Relaxed structures: Fm-3m Rh(110) on Pnma GdGaO3(100)

4 cells of Rh(110) on 1 of GdGaO3(100), with [1-10] along [001]; the film is strained by −0.1% and −1.5% in the plane and +0.7% along its normal. The learned potential PET-MAD placed the film on the substrate, for up to three pairs of terminations. DFT then relaxed up to 6 Å on each side of the interface, with the rest of the substrate held and the rest of the film rigid, and the same atoms of each slab alone.

The interface (Ga14Gd14O42Rh36), relaxed in r2SCAN+rVV10:
106
Lattice="5.2852 0 0 0 7.5784 0 0 0 44.8" pbc="T T F"
O 3.55 0.148 7.049
O 3.549 3.644 7.046
O 0.559 1.896 7.659
Gd 2.801 5.686 7.677
Ga 5.169 0.13 8.013
Ga 5.168 3.662 8.012
O 4.969 5.684 8.01
Gd 2.694 1.897 8.137
O 1.566 4.185 8.978
O 1.566 7.183 8.978
O 4.279 0.395 9.681
O 4.276 3.39 9.678
Gd 0.147 5.684 10.294
O 2.079 1.895 10.449
Ga 2.631 0.022 10.647
Ga 2.631 3.769 10.648
O 3.182 5.684 10.777
Gd 5.202 1.895 11.061
O 1.068 4.203 11.783
O 1.069 7.164 11.784
O 3.69 0.392 12.32
O 3.69 3.397 12.32
Gd 2.554 5.684 13.077
O 0.527 1.895 13.259
Ga 0 0 13.425
Ga 0 3.789 13.425
O 4.758 5.684 13.591
Gd 2.731 1.895 13.773
O 1.595 4.181 14.53
O 1.595 7.186 14.53
O 4.238 0.392 15.084
O 4.238 3.397 15.084
Gd 0.088 5.684 15.841
O 2.115 1.895 16.023
Ga 2.643 0 16.189
Ga 2.643 3.789 16.189
O 3.17 5.684 16.355
Gd 5.197 1.895 16.537
O 1.048 4.181 17.294
O 1.048 7.186 17.294
O 3.69 0.392 17.848
O 3.69 3.397 17.848
Gd 2.554 5.684 18.606
O 0.527 1.895 18.788
Ga 0 0 18.953
Ga 0 3.789 18.953
O 4.758 5.684 19.119
Gd 2.731 1.895 19.301
O 1.595 4.181 20.059
O 1.595 7.186 20.059
O 4.231 0.395 20.615
O 4.228 3.4 20.616
Gd 0.089 5.678 21.348
O 2.127 1.896 21.577
Ga 2.645 0.002 21.72
Ga 2.638 3.785 21.725
O 3.169 5.681 21.89
Gd 5.187 1.905 22.1
O 1.022 4.166 22.792
O 1.032 7.194 22.771
O 3.711 0.395 23.405
O 3.707 3.396 23.415
Gd 2.6 5.668 24.127
O 0.438 1.882 24.378
Ga 0.047 7.514 24.439
Ga 0.025 3.846 24.504
O 4.755 5.7 24.73
Gd 2.678 1.888 24.89
O 1.749 3.979 25.339
O 1.752 7.372 25.317
Rh 4.424 3.612 27.177
Rh 4.428 7.399 27.181
Rh 1.775 3.634 27.3
Rh 1.783 7.397 27.297
Rh 0.464 1.729 28.508
Rh 3.124 1.723 28.485
Rh 3.125 5.508 28.529
Rh 0.457 5.515 28.553
Rh 1.794 3.62 29.873
Rh 4.438 3.613 29.889
Rh 1.793 7.411 29.87
Rh 4.437 7.407 29.872
Rh 0.47 1.722 31.227
Rh 3.109 1.721 31.223
Rh 0.471 5.515 31.237
Rh 3.109 5.515 31.236
Rh 1.791 3.618 32.582
Rh 4.433 3.618 32.582
Rh 1.791 7.407 32.582
Rh 4.433 7.407 32.582
Rh 0.47 1.724 33.88
Rh 3.112 1.724 33.88
Rh 0.47 5.513 33.88
Rh 3.112 5.513 33.88
Rh 1.792 3.619 35.254
Rh 4.434 3.619 35.254
Rh 1.792 7.408 35.254
Rh 4.434 7.408 35.254
Rh 0.471 1.723 36.618
Rh 3.113 1.723 36.618
Rh 0.471 5.513 36.618
Rh 3.113 5.513 36.618
Rh 1.796 3.616 37.834
Rh 4.439 3.616 37.834
Rh 1.796 7.405 37.834
Rh 4.439 7.405 37.834

The strained slab of Fm-3m Rh(110) alone (Rh36), relaxed in r2SCAN+rVV10:
36
Lattice="5.2852 0 0 0 7.5784 0 0 0 24" pbc="T T F"
Rh 1.745 3.606 6.737
Rh 4.388 3.606 6.737
Rh 1.745 7.396 6.737
Rh 4.388 7.396 6.737
Rh 0.424 1.712 7.965
Rh 3.067 1.712 7.965
Rh 0.424 5.501 7.965
Rh 3.067 5.501 7.965
Rh 1.745 3.607 9.32
Rh 4.388 3.607 9.32
Rh 1.745 7.396 9.32
Rh 4.388 7.396 9.32
Rh 0.423 1.712 10.678
Rh 3.066 1.712 10.678
Rh 0.423 5.501 10.678
Rh 3.066 5.501 10.678
Rh 1.745 3.607 12.011
Rh 4.387 3.607 12.011
Rh 1.745 7.396 12.011
Rh 4.387 7.396 12.011
Rh 0.424 1.712 13.31
Rh 3.067 1.712 13.31
Rh 0.424 5.501 13.31
Rh 3.067 5.501 13.31
Rh 1.746 3.608 14.683
Rh 4.388 3.608 14.683
Rh 1.746 7.397 14.683
Rh 4.388 7.397 14.683
Rh 0.425 1.712 16.047
Rh 3.067 1.712 16.047
Rh 0.425 5.501 16.047
Rh 3.067 5.501 16.047
Rh 1.75 3.604 17.263
Rh 4.393 3.604 17.263
Rh 1.75 7.393 17.263
Rh 4.393 7.393 17.263
